Relaxed structures: amorphous W55B40Ta5

A learned potential made each cell by melting and quenching, and DFT then relaxed it at 0 K.

A cell of the glass, with its volume free (B39Ta5W54), relaxed in r2SCAN:
98
Lattice="10.6457 0 0 0 10.6457 0 0 0 10.6457" pbc="T T T"
W 4.997 1.494 0.215
W 8.722 3.204 0.256
W 1.876 0.167 0.419
B 9.732 7.221 0.35
W 4.847 9.222 0.398
W 7.524 8.567 0.497
B 3.593 7.318 0.599
W 1.35 7.829 0.569
W 0.131 5.361 1.191
B 6.527 10.535 1.249
W 8.051 5.976 1.37
Ta 9.867 0.493 1.475
W 6.112 4.009 1.475
B 3.575 0.394 1.679
W 3.311 2.776 1.834
B 10.362 3.34 2.024
B 0.955 2.054 2.085
W 2.758 5.933 2.128
W 5.415 6.973 2.113
B 0.938 9.385 2.147
W 7.296 1.736 2.265
B 6.251 9.115 2.327
B 8.345 3.809 2.402
W 3.215 8.914 2.408
W 9.81 7.826 2.57
B 7.503 7.887 2.669
W 5.178 0.311 3.107
B 5.312 2.674 3.097
B 10.45 9.872 3.349
W 1.792 0.532 3.385
B 0.808 6.145 3.434
W 8.153 9.945 3.434
W 1.567 3.851 3.475
W 9.727 1.958 3.69
B 3.722 7.157 3.82
Ta 4.605 4.813 3.905
W 9.711 4.737 3.967
W 7.421 6.094 4.038
W 1.514 8.154 4.189
W 5.719 8.139 4.35
W 7.149 3.554 4.366
B 2.442 5.896 4.38
W 3.648 2.12 4.558
W 3.825 9.873 5.202
B 9.187 6.457 5.339
W 7.602 1.183 5.407
W 10.556 10.558 5.41
B 5.28 0.87 5.499
B 8.281 9.626 5.569
B 2.042 0.658 5.664
B 8.991 3.091 5.653
Ta 0.809 2.643 5.806
W 0.709 5.621 5.963
W 3.128 4.259 6.055
Ta 3.509 7.01 6.161
W 10.283 8.115 6.196
W 5.879 5.657 6.28
B 9.578 1.617 6.354
B 5.485 8.164 6.449
W 5.667 2.804 6.624
W 7.69 7.79 6.584
W 8.347 4.989 6.731
W 2.013 9.398 6.972
W 3.403 1.576 7.168
B 1.502 7.264 7.237
W 5.956 10.318 7.182
B 4.183 8.894 7.34
W 8.762 10.518 7.562
B 2.264 5.801 7.825
B 7.104 1.523 7.893
B 10.188 4.669 7.887
B 0.074 9.338 7.983
B 9.308 8.316 8.134
W 0.722 0.853 8.221
W 1.592 3.657 8.195
W 9.2 2.696 8.258
W 4.348 4.959 8.284
B 6.667 5.434 8.492
B 5.474 1.24 8.632
W 5.678 7.719 8.557
B 7.709 8.993 8.819
W 0.246 6.552 8.943
W 3.032 7.626 8.998
W 3.742 10.342 8.976
B 2.457 1.686 9.318
W 6.342 3.232 9.272
W 8.222 6.773 9.311
B 1.549 9.349 9.327
B 10.492 4.447 9.609
B 9.764 1.196 9.892
W 7.514 0.613 9.97
Ta 9.902 9.407 10.06
B 3.007 3.033 10.152
B 7.345 4.885 10.244
W 2.414 5.188 10.278
B 4.457 3.841 10.536
W 5.339 5.995 10.458
W 0.768 2.681 10.623

A cell of the glass, with its volume free (B41Ta5W56), relaxed in r2SCAN:
102
Lattice="10.7688 0 0 0 10.7688 0 0 0 10.7688" pbc="T T T"
B 3.365 2.225 0.222
W 4.312 9.21 0.16
B 7.671 6.681 0.283
W 0.954 8.634 0.283
W 5.278 6.409 0.457
W 8.142 0.446 0.619
B 3.175 5.508 0.645
W 5.479 1.698 0.659
W 2.056 0.592 0.923
B 9.617 9.494 0.926
B 5.925 10.41 1.234
W 10.305 2.13 1.294
Ta 1.91 3.546 1.331
W 9.533 4.619 1.475
W 1.096 6.205 1.52
B 0.073 10.606 1.486
W 9.391 7.408 1.582
B 2.754 9.444 1.562
W 7.012 8.543 1.686
W 4.553 4.049 1.818
B 3.58 1.958 1.979
Ta 7.069 5.62 2.339
W 3.341 7.489 2.257
B 8.659 1.31 2.516
W 7.088 2.961 2.512
B 5.446 7.159 2.731
W 4.151 10.686 2.796
W 6.806 0.393 3.15
B 2.622 4.926 3.247
W 1.407 9.44 3.181
W 9.463 10.008 3.154
B 10.253 6.132 3.301
W 1.039 1.307 3.417
W 0.464 4.109 3.514
B 10.519 7.918 3.519
B 8.873 4.786 3.605
B 7.544 9.256 3.72
B 5.433 3.831 3.864
W 3.315 2.814 4.057
W 9.145 2.526 4.225
B 6.371 6.636 4.207
B 3.31 8.663 4.213
W 1.585 6.727 4.255
W 8.442 7.367 4.27
W 5.524 8.727 4.35
W 4.393 5.78 4.386
W 5.788 1.925 5.042
W 7.166 4.706 5.02
Ta 2.825 0.087 5.226
B 2.004 8.627 5.281
W 9.988 5.35 5.549
B 4.749 3.901 5.642
W 10.637 8.945 5.561
B 0.123 3.132 5.736
B 1.629 2.093 5.759
W 2.01 4.391 5.779
W 8.027 9.668 5.802
W 10.286 0.834 5.918
B 7.858 1.139 5.896
W 6.489 7.123 6.372
W 3.866 8.167 6.415
W 8.743 3.039 6.846
B 1.901 9.256 6.821
Ta 5.689 10.569 6.893
B 8.061 5.355 6.984
W 1.325 6.969 7
B 6.742 1.923 7.073
W 3.59 2.3 7.128
W 3.954 5.411 7.22
W 9.387 7.345 7.288
B 3.404 10.27 7.359
W 6.208 3.98 7.565
W 1.38 0.462 7.658
B 9.444 9.583 7.701
B 7.594 8.924 7.842
B 2.298 3.996 8.021
W 0.011 4.341 7.995
B 10.376 1.869 8.077
W 8.213 0.61 8.199
B 4.443 9.485 8.486
B 5.888 1.685 8.6
B 8.368 4.574 8.593
W 7.19 6.519 8.833
W 4.613 7.328 8.853
W 2.319 8.683 8.865
B 0.29 7.501 8.971
B 5.416 5.299 9.159
W 3.742 0.708 9.293
W 1.445 2.458 9.511
W 1.819 5.687 9.559
W 3.935 3.83 9.654
W 6.323 10.264 9.654
B 1.723 10.605 9.738
W 9.183 2.815 9.759
W 8.726 8.699 9.81
W 10.394 0.145 9.913
B 7.149 1.809 9.912
W 9.736 5.986 9.949
B 6.436 8.06 10.284
B 0.213 4.138 10.491
Ta 6.953 4.183 10.537
B 2.98 7.196 10.759

A cell of the glass, with its volume free (B41Ta5W56), relaxed in r2SCAN:
102
Lattice="10.7722 0 0 0 10.7722 0 0 0 10.7722" pbc="T T T"
W 7.816 4.663 0.183
W 0.826 1.999 0.307
W 7.118 0.043 0.411
W 10.151 10.462 0.479
Ta 1.427 4.971 0.585
B 1.956 7.132 0.723
B 8.808 8.659 0.914
W 2.063 9.345 0.909
W 5.243 5.328 1.002
W 3.643 2.911 1.255
B 2.483 0.993 1.398
W 6.267 2.537 1.402
W 9.7 3.458 1.657
W 9.384 6.295 1.696
B 7.162 6.242 1.848
W 3.966 7.662 1.882
W 6.655 8.443 1.984
Ta 4.455 0.025 2.096
B 10.317 1.437 2.123
B 8.352 10.117 2.111
W 10.234 8.766 2.609
B 5.032 4.012 2.738
W 1.525 2.749 2.801
W 1.491 7.056 2.837
B 6.612 10.565 2.896
W 1.29 0.012 2.987
B 9.727 0.088 3.011
W 8 1.613 3.087
W 7.354 4.381 3.077
B 2.978 9.071 3.217
W 2.986 4.923 3.432
W 5.345 6.183 3.618
W 10.674 4.787 3.74
B 10.188 6.878 3.665
W 7.869 7.01 4.026
Ta 4.131 2.616 4.334
B 1.548 8.839 4.312
W 5.387 8.887 4.288
W 8.166 9.773 4.334
W 10.354 1.752 4.415
B 8.954 3.375 4.353
B 1.928 1.602 4.649
B 9.699 8.207 4.679
Ta 3.146 10.464 5.025
B 6.563 5.235 5.12
W 3.258 7.435 5.087
W 5.907 0.588 5.177
W 7.03 3.027 5.461
W 10.761 10.055 5.546
W 0.443 6.891 5.633
W 1.761 3.741 5.719
W 8.594 5.258 5.935
B 10.669 4.783 5.954
B 1.855 8.869 6.049
B 6.759 9.436 6.189
B 0.814 1.542 6.255
B 2.607 1.606 6.299
W 4.724 4.654 6.311
B 2.519 5.886 6.45
W 8.321 0.459 6.604
Ta 6.13 7.088 6.569
W 8.726 8.152 6.583
B 4.211 0.839 6.726
B 5.319 2.366 6.815
W 9.718 2.928 6.847
B 3.511 2.91 7.005
W 4.39 9.208 7.336
B 3.866 6.7 7.358
B 10.502 0.883 7.518
W 1.879 10.55 7.604
W 1.791 7.755 7.909
W 0.312 5.214 8.034
B 10.339 7.315 7.963
W 7.151 3.282 8.159
W 5.83 0.582 8.331
W 1.539 2.445 8.264
W 2.808 4.837 8.342
W 10.161 9.605 8.352
W 8.538 5.765 8.519
W 7.183 9.247 8.451
B 5.592 7.736 8.939
B 8.912 7.882 8.868
W 4.504 2.77 9.009
W 5.588 5.484 8.985
W 8.663 1.011 9.164
B 0.419 0.639 9.31
B 2.904 9.264 9.286
W 9.87 3.362 9.537
B 1.176 9.659 9.65
W 3.322 7.042 9.874
W 2.984 0.677 9.981
B 6.652 1.97 10.003
B 2.53 3.255 10.081
B 8.719 9.246 10.054
B 6.085 3.639 10.217
W 4.905 9.441 10.345
B 3.67 4.569 10.372
W 0.005 7.661 10.431
B 10.042 5.371 10.493
W 7.394 7.345 10.486
B 5.136 1.02 10.579
B 5.274 7.275 10.688

A cell of the glass, with its volume free (B39Ta5W54), relaxed in r2SCAN:
98
Lattice="10.6563 0 0 0 10.6563 0 0 0 10.6563" pbc="T T T"
Ta 9.187 2.618 0.046
W 1.983 6.781 0.327
B 0.767 3.303 0.434
W 8.01 7.166 0.367
W 5.254 0.158 0.622
Ta 3.254 3.888 0.586
B 7.961 4.817 0.557
W 5.163 6.033 0.615
Ta 10.46 9.091 0.592
W 6.323 3.241 0.74
W 2.493 9.4 1.012
B 10.289 6.838 1.205
W 7.909 10.201 1.187
B 9.947 0.673 1.325
W 3.065 1.232 1.69
B 9.199 5.486 1.683
B 0.981 0.084 1.866
B 8.182 3.787 1.964
W 0.791 4.967 1.985
B 4.677 2.756 2.058
B 3.189 5.602 2.116
B 4.924 4.453 2.196
W 6.066 8.283 2.362
Ta 0.71 2.258 2.572
W 3.461 7.782 2.611
B 4.307 9.973 2.562
W 8.43 1.75 2.677
W 7.113 5.617 2.675
B 6.014 10.451 2.674
W 8.769 7.808 2.793
W 0.8 7.821 2.989
W 10.097 10.294 3.447
B 7.251 3.432 3.514
W 3.254 3.589 3.453
W 5.764 1.734 3.685
W 4.812 6.021 3.732
W 2.336 10.188 3.734
W 9.382 4.258 3.856
B 2.467 1.692 4.004
W 7.591 10.067 4.133
B 10.009 2.142 4.305
W 1.977 5.701 4.358
B 8.523 6.2 4.537
B 10.337 6.242 4.652
B 2.456 7.946 4.734
W 4.994 9.709 4.765
B 0.903 9.082 5.116
W 6.744 7.482 5.158
W 6.58 4.642 5.304
B 4.037 4.664 5.306
W 9.403 8.23 5.306
W 8.203 1.745 5.418
W 0.784 0.911 5.539
B 9.36 10.498 5.742
B 5.994 0.721 5.791
W 3.732 1.55 5.773
B 5.984 2.456 6.063
W 10.434 3.47 6.179
W 4.125 6.76 6.217
W 2.865 9.384 6.395
W 1.04 7.066 6.488
B 1.722 2.495 6.688
B 5.287 8.635 6.669
W 8.823 5.773 6.821
W 7.455 9.847 6.806
W 2.298 4.657 6.854
B 6.799 1.268 7.234
W 0.058 9.558 7.315
W 4.865 4.032 7.383
B 8.645 7.917 7.403
W 7.657 3.316 7.484
B 3.112 2.723 7.669
B 0.184 5.194 7.787
W 9.569 1.213 8.001
B 4.082 8.2 8.002
W 2.115 0.739 8.058
Ta 4.913 10.419 8.142
B 9.674 3.703 8.332
W 6.304 7.68 8.443
W 1.093 3.233 8.828
B 1.562 5.696 8.836
B 8.386 6.877 8.794
W 3.86 6.079 8.865
W 10.535 7.409 8.932
B 6.109 3.055 9.084
W 2.158 8.872 9.052
W 8.56 9.268 9.186
W 6.961 5.167 9.257
W 7.155 1.086 9.46
W 4.155 2.081 9.538
B 4.973 4.27 9.733
B 6.516 9.499 9.934
B 3.275 0.045 9.989
W 9.961 5.173 10.08
B 9.437 0.368 10.238
W 4.55 8.433 10.287
B 1.417 4.74 10.406
W 1.053 1.033 10.456

A cell of the glass, with its volume free (B41Ta5W56), relaxed in r2SCAN:
102
Lattice="10.741 0 0 0 10.741 0 0 0 10.741" pbc="T T T"
B 9.008 5.619 0.041
B 1.834 6.302 0.037
W 3.063 2.834 0.395
W 0.532 1.347 0.476
B 3.846 9.736 0.568
W 5.115 0.878 0.829
W 1.481 9.567 1.104
W 7.79 1.042 1.342
B 0.256 3.403 1.256
B 7.778 4.974 1.254
B 9.95 8.896 1.302
B 2.775 0.822 1.403
W 8.298 7.215 1.532
W 6.016 9.071 1.497
W 6.06 3.418 1.688
W 5.763 6.232 1.828
B 4.113 4.422 1.936
W 3.144 7.565 1.895
W 9.933 5.157 2.006
Ta 1.918 4.963 2.203
W 9.524 2.576 2.708
W 3.835 10.087 2.811
W 8.258 9.455 2.91
W 1.316 2.24 2.965
W 3.902 2.416 3.046
W 10.528 10.544 3.021
W 0.248 7.511 3.086
B 4.894 7.864 3.136
B 7.392 2.472 3.185
B 1.769 9.252 3.379
W 7.644 4.761 3.489
B 2.297 6.729 3.603
B 8.397 0.954 3.726
W 6.174 0.676 3.757
B 8.996 6.591 3.861
Ta 4.192 5.414 4.056
B 5.499 9.197 4.075
B 5.969 3.087 4.182
B 2.09 3.895 4.306
W 6.68 7.215 4.332
W 10.494 4.142 4.631
W 2.246 0.434 4.675
B 7 9.45 4.835
W 3.437 8.259 4.917
B 4.362 1.28 5.043
B 4.422 10.301 5.006
B 10.345 6.63 5.126
W 10.184 1.151 5.308
B 1.247 2.472 5.331
W 8.046 2.814 5.3
W 9.024 8.551 5.32
W 1.721 5.94 5.475
W 0.781 9.157 5.51
W 3.385 3.114 5.86
B 4.966 6.743 5.879
W 8.476 5.682 6.036
W 5.899 4.682 6.104
W 7.741 0.213 6.204
W 5.782 1.996 6.55
B 10.57 5.268 6.573
B 3.751 5.437 6.564
B 6.634 6.81 6.612
W 5.65 8.826 6.574
B 2.026 7.801 6.726
B 9.565 3.754 6.81
W 3.737 10.655 7.101
W 1.325 0.952 7.177
W 1.16 3.698 7.364
Ta 10.486 7.403 7.358
B 3.463 8.363 7.634
B 5.976 0.031 7.711
W 9.639 10.094 7.792
B 7.093 5.596 7.852
B 2.956 2.107 8.124
W 7.485 3.436 8.081
B 7.359 9.711 8.125
W 2.175 6.22 8.332
Ta 5.026 6.712 8.311
W 4.019 4.05 8.387
W 7.837 7.619 8.388
W 9.915 2.214 8.484
Ta 1.352 9.189 8.528
W 9.516 5.195 8.667
W 4.962 1.63 9.055
B 0.428 0.462 9.175
W 7.496 0.957 9.164
B 1.463 2.198 9.217
W 5.479 9.399 9.518
W 2.754 0.345 9.783
W 3.076 8.067 10.028
B 9.464 0.599 10.101
W 0.978 4.268 10.114
W 6.76 5.286 10.075
B 5.148 3.489 10.271
B 10.458 9.855 10.344
B 6.666 2.58 10.407
W 10.658 7.337 10.394
B 6.783 7.634 10.462
W 8.235 9.398 10.488
W 8.897 3.246 10.735
W 3.828 5.407 10.695
B 5.093 7.271 10.669
